Relaxed structures: P-3m1 PtS2(0001) on R-3c Al2O3(0001)

7 cells of PtS2(0001) on 4 of Al2O3(0001), with [1-540] along [1-210]; the film is strained by +0.9% and +0.9% in the plane and −1.5% along its normal. The learned potential PET-MAD placed the film on the substrate, for up to three pairs of terminations. DFT then relaxed up to 6 Å on each side of the interface, with the rest of the substrate held and the rest of the film rigid, and the same atoms of each slab alone.

The interface (64 Al, 96 O, 35 Pt and 70 S atoms), relaxed in r2SCAN+rVV10:
265
Lattice="9.4981 0 0 -4.7491 8.2256 0 0 0 53.76" pbc="T T F"
Al 0.001 2.742 6.544
Al 4.75 2.742 6.544
Al -2.374 6.855 6.544
Al 2.375 6.855 6.544
O 3.249 0.062 6.737
O 7.998 0.062 6.737
O 0.804 1.268 6.737
O 5.553 1.268 6.737
O 3.071 2.781 6.736
O 7.82 2.781 6.736
O 0.875 4.175 6.737
O 5.624 4.175 6.737
O -1.571 5.381 6.737
O 3.178 5.381 6.737
O 0.697 6.894 6.736
O 5.446 6.894 6.736
Al 2.375 1.37 7.619
Al 7.124 1.37 7.619
Al 0 5.483 7.619
Al 4.749 5.483 7.619
Al 0 0 7.883
Al 4.749 0 7.883
Al -2.374 4.112 7.883
Al 2.375 4.112 7.883
O 1.637 0.089 8.883
O 6.386 0.089 8.883
O 3.853 1.371 8.884
O 8.602 1.371 8.884
O 1.634 2.649 8.883
O 6.383 2.649 8.883
O -0.737 4.202 8.883
O 4.012 4.202 8.883
O 1.478 5.484 8.884
O 6.227 5.484 8.884
O -0.74 6.762 8.883
O 4.009 6.762 8.883
Al 0 2.741 9.758
Al 4.749 2.741 9.758
Al -2.375 6.854 9.758
Al 2.375 6.854 9.758
Al 2.374 1.371 10.215
Al 7.123 1.371 10.215
Al 0 5.484 10.215
Al 4.749 5.484 10.215
O 0.727 1.482 11.061
O 5.476 1.482 11.061
O -1.454 2.742 11.061
O 3.295 2.742 11.061
O 0.727 4.001 11.061
O 5.476 4.001 11.061
O -1.647 5.595 11.061
O 3.102 5.595 11.061
O -3.829 6.855 11.061
O 0.92 6.855 11.061
O -1.647 8.114 11.061
O 3.102 8.114 11.061
Al 0 0 11.899
Al 4.749 0 11.899
Al -2.375 4.113 11.899
Al 2.375 4.113 11.899
Al 0 2.742 12.381
Al 4.749 2.742 12.381
Al -2.375 6.855 12.381
Al 2.374 6.855 12.381
O 1.454 0 13.219
O 6.203 0 13.219
O -0.727 1.26 13.219
O 4.022 1.26 13.219
O 1.647 2.853 13.219
O 6.396 2.853 13.219
O -0.92 4.113 13.219
O 3.829 4.113 13.219
O -3.102 5.372 13.219
O 1.647 5.372 13.219
O -0.727 6.966 13.219
O 4.022 6.966 13.219
Al 2.374 1.371 14.057
Al 7.124 1.371 14.057
Al 0 5.484 14.057
Al 4.749 5.484 14.057
Al 0 0 14.54
Al 4.749 0 14.54
Al -2.375 4.113 14.54
Al 2.375 4.113 14.54
O 3.102 0.111 15.378
O 7.851 0.111 15.378
O 0.92 1.371 15.378
O 5.669 1.371 15.378
O 3.102 2.631 15.378
O 7.851 2.631 15.378
O 0.727 4.224 15.378
O 5.476 4.224 15.378
O -1.454 5.484 15.378
O 3.295 5.484 15.378
O 0.727 6.743 15.378
O 5.476 6.743 15.378
Al 0 2.742 16.216
Al 4.749 2.742 16.216
Al -2.375 6.855 16.216
Al 2.374 6.855 16.216
Al 2.374 1.371 16.699
Al 7.124 1.371 16.699
Al 0 5.484 16.699
Al 4.749 5.484 16.699
O -0.727 1.482 17.537
O 4.022 1.482 17.537
O 1.454 2.742 17.537
O 6.203 2.742 17.537
O -0.727 4.001 17.537
O 4.022 4.001 17.537
O -3.102 5.595 17.537
O 1.647 5.595 17.537
O -0.92 6.855 17.537
O 3.829 6.855 17.537
O -3.102 8.114 17.537
O 1.647 8.114 17.537
Al -0.008 0.022 18.388
Al 2.374 4.113 18.4
Al 7.108 4.094 18.389
Al 0.024 8.221 18.388
Al -2.375 6.855 18.756
Al 4.735 2.739 18.864
Al 0.005 2.755 18.864
Al 2.384 6.843 18.864
O 8.041 0.001 19.705
O 0.731 1.279 19.7
O 5.479 1.261 19.705
O 3.088 2.831 19.725
O 7.851 2.85 19.705
O 0.908 4.135 19.725
O 5.651 4.106 19.701
O 3.127 5.372 19.725
O 0.742 6.953 19.7
O -1.654 5.457 19.756
O -3.945 6.929 19.756
O -1.525 8.177 19.755
Al 2.342 1.403 20.748
Al 7.124 1.371 20.715
Al 4.737 5.44 20.749
Al 0.044 5.495 20.749
Al 4.768 0.005 20.992
Al 9.484 0.013 20.992
Al 2.374 4.112 21.024
Al 7.119 4.094 20.993
Al -2.375 6.854 21.411
O 1.569 0.092 21.821
O 3.863 1.314 21.836
O -0.794 4.222 21.837
O 6.258 5.425 21.822
O -0.705 6.82 21.821
O 4.053 6.801 21.836
O 6.326 0.105 21.867
O 8.618 1.313 21.867
O 1.62 2.717 21.906
O 6.426 2.694 21.867
O 3.959 4.157 21.907
O 1.543 5.463 21.907
Al 4.767 2.688 22.257
Al -0.056 2.753 22.258
Al 2.412 6.897 22.258
S 1.719 0.605 24.657
S 5.049 1.835 24.659
S -0.938 2.922 24.658
S 2.369 4.106 24.708
S 5.726 5.295 24.658
S -0.339 6.42 24.657
S 2.997 7.564 24.659
Pt -0.324 0.963 25.854
Pt 3.042 2.157 25.919
Pt 6.436 3.346 25.855
Pt 0.344 4.497 25.919
Pt 3.72 5.663 25.919
Pt -2.381 6.848 25.867
Pt 0.993 8.009 25.854
S 3.731 0.176 27.077
S 7.118 1.364 27.052
S 1.005 2.49 27.098
S 4.449 3.732 27.098
S -1.716 4.892 27.077
S 1.652 6.095 27.098
S 5.091 7.25 27.077
S 1.695 0.58 29.678
S 5.087 1.755 29.678
S -1.019 2.93 29.678
S 2.373 4.105 29.678
S 5.766 5.28 29.678
S -0.34 6.455 29.678
S 3.052 7.631 29.678
Pt -0.341 0.974 30.886
Pt 3.051 2.149 30.886
Pt 6.444 3.324 30.886
Pt 0.338 4.499 30.886
Pt 3.73 5.675 30.886
Pt -2.376 6.85 30.886
Pt 1.016 8.025 30.886
S 3.73 0.19 32.091
S 7.122 1.365 32.091
S 1.016 2.541 32.091
S 4.408 3.716 32.091
S -1.698 4.891 32.091
S 1.694 6.066 32.091
S 5.087 7.241 32.091
S 1.695 0.58 34.696
S 5.087 1.755 34.696
S -1.019 2.93 34.696
S 2.373 4.105 34.696
S 5.766 5.28 34.696
S -0.34 6.455 34.696
S 3.052 7.631 34.696
Pt -0.341 0.974 35.903
Pt 3.051 2.149 35.903
Pt 6.444 3.324 35.903
Pt 0.338 4.499 35.903
Pt 3.73 5.675 35.903
Pt -2.376 6.85 35.903
Pt 1.016 8.025 35.903
S 3.73 0.19 37.108
S 7.122 1.365 37.108
S 1.016 2.541 37.108
S 4.408 3.716 37.108
S -1.698 4.891 37.108
S 1.694 6.066 37.108
S 5.087 7.241 37.108
S 1.695 0.58 39.713
S 5.087 1.755 39.713
S -1.019 2.93 39.713
S 2.373 4.105 39.713
S 5.766 5.28 39.713
S -0.34 6.455 39.713
S 3.052 7.631 39.713
Pt -0.341 0.974 40.92
Pt 3.051 2.149 40.92
Pt 6.444 3.324 40.92
Pt 0.338 4.499 40.92
Pt 3.73 5.675 40.92
Pt -2.376 6.85 40.92
Pt 1.016 8.025 40.92
S 3.73 0.19 42.125
S 7.122 1.365 42.125
S 1.016 2.541 42.125
S 4.408 3.716 42.125
S -1.698 4.891 42.125
S 1.694 6.066 42.125
S 5.087 7.241 42.125
S 1.692 0.574 44.733
S 5.084 1.749 44.733
S -1.022 2.924 44.733
S 2.37 4.099 44.733
S 5.763 5.274 44.733
S -0.343 6.449 44.733
S 3.049 7.624 44.733
Pt -0.344 0.964 45.928
Pt 3.049 2.139 45.928
Pt 6.441 3.314 45.928
Pt 0.335 4.489 45.928
Pt 3.727 5.664 45.928
Pt -2.379 6.839 45.928
Pt 1.013 8.014 45.928
S 3.727 0.181 47.145
S 7.119 1.357 47.145
S 1.013 2.532 47.145
S 4.405 3.707 47.145
S -1.701 4.882 47.145
S 1.692 6.057 47.145
S 5.084 7.232 47.145

The strained slab of P-3m1 PtS2(0001) alone (35 Pt and 70 S atoms), relaxed in r2SCAN+rVV10:
105
Lattice="9.4981 0 0 -4.7491 8.2256 0 0 0 35.84" pbc="T T F"
S 1.684 0.57 6.678
S 5.078 1.745 6.678
S -1.028 2.921 6.678
S 2.365 4.096 6.678
S 5.756 5.27 6.678
S -0.35 6.445 6.677
S 3.041 7.62 6.678
Pt -0.351 0.961 7.894
Pt 3.043 2.136 7.894
Pt 6.435 3.311 7.894
Pt 0.329 4.486 7.894
Pt 3.722 5.662 7.893
Pt -2.385 6.837 7.894
Pt 1.007 8.011 7.894
S 3.721 0.178 9.09
S 7.112 1.353 9.09
S 1.006 2.528 9.09
S 4.4 3.703 9.09
S -1.707 4.878 9.089
S 1.687 6.053 9.089
S 5.077 7.229 9.09
S 1.682 0.576 11.696
S 5.074 1.751 11.696
S -1.032 2.926 11.696
S 2.36 4.101 11.696
S 5.753 5.276 11.696
S -0.353 6.451 11.696
S 3.039 7.626 11.696
Pt -0.354 0.97 12.903
Pt 3.038 2.145 12.903
Pt 6.43 3.32 12.903
Pt 0.325 4.495 12.903
Pt 3.717 5.67 12.903
Pt -2.389 6.845 12.903
Pt 1.003 8.02 12.903
S 3.717 0.186 14.108
S 7.109 1.361 14.108
S 1.003 2.536 14.108
S 4.395 3.711 14.108
S -1.711 4.886 14.108
S 1.681 6.061 14.108
S 5.074 7.237 14.108
S 1.682 0.576 16.714
S 5.074 1.751 16.714
S -1.032 2.926 16.714
S 2.36 4.101 16.714
S 5.753 5.276 16.714
S -0.353 6.451 16.714
S 3.039 7.626 16.714
Pt -0.354 0.97 17.921
Pt 3.038 2.145 17.921
Pt 6.43 3.32 17.921
Pt 0.325 4.495 17.921
Pt 3.717 5.67 17.921
Pt -2.389 6.845 17.921
Pt 1.003 8.02 17.921
S 3.717 0.186 19.126
S 7.109 1.361 19.126
S 1.003 2.536 19.126
S 4.395 3.711 19.126
S -1.711 4.886 19.126
S 1.681 6.061 19.126
S 5.074 7.237 19.126
S 1.682 0.576 21.731
S 5.074 1.751 21.731
S -1.032 2.926 21.731
S 2.36 4.101 21.731
S 5.753 5.276 21.731
S -0.353 6.451 21.731
S 3.039 7.626 21.731
Pt -0.354 0.97 22.938
Pt 3.038 2.145 22.938
Pt 6.43 3.32 22.938
Pt 0.325 4.495 22.938
Pt 3.717 5.67 22.938
Pt -2.389 6.845 22.938
Pt 1.003 8.02 22.938
S 3.717 0.186 24.143
S 7.109 1.361 24.143
S 1.003 2.536 24.143
S 4.395 3.711 24.143
S -1.711 4.886 24.143
S 1.681 6.061 24.143
S 5.074 7.237 24.143
S 1.679 0.569 26.75
S 5.071 1.744 26.75
S -1.035 2.919 26.75
S 2.357 4.094 26.75
S 5.749 5.269 26.75
S -0.356 6.445 26.75
S 3.036 7.62 26.75
Pt -0.357 0.96 27.945
Pt 3.036 2.135 27.945
Pt 6.428 3.31 27.945
Pt 0.322 4.485 27.945
Pt 3.714 5.66 27.945
Pt -2.392 6.835 27.945
Pt 1 8.01 27.945
S 3.714 0.177 29.163
S 7.106 1.352 29.163
S 1 2.527 29.163
S 4.392 3.702 29.163
S -1.714 4.877 29.163
S 1.679 6.052 29.163
S 5.071 7.228 29.163
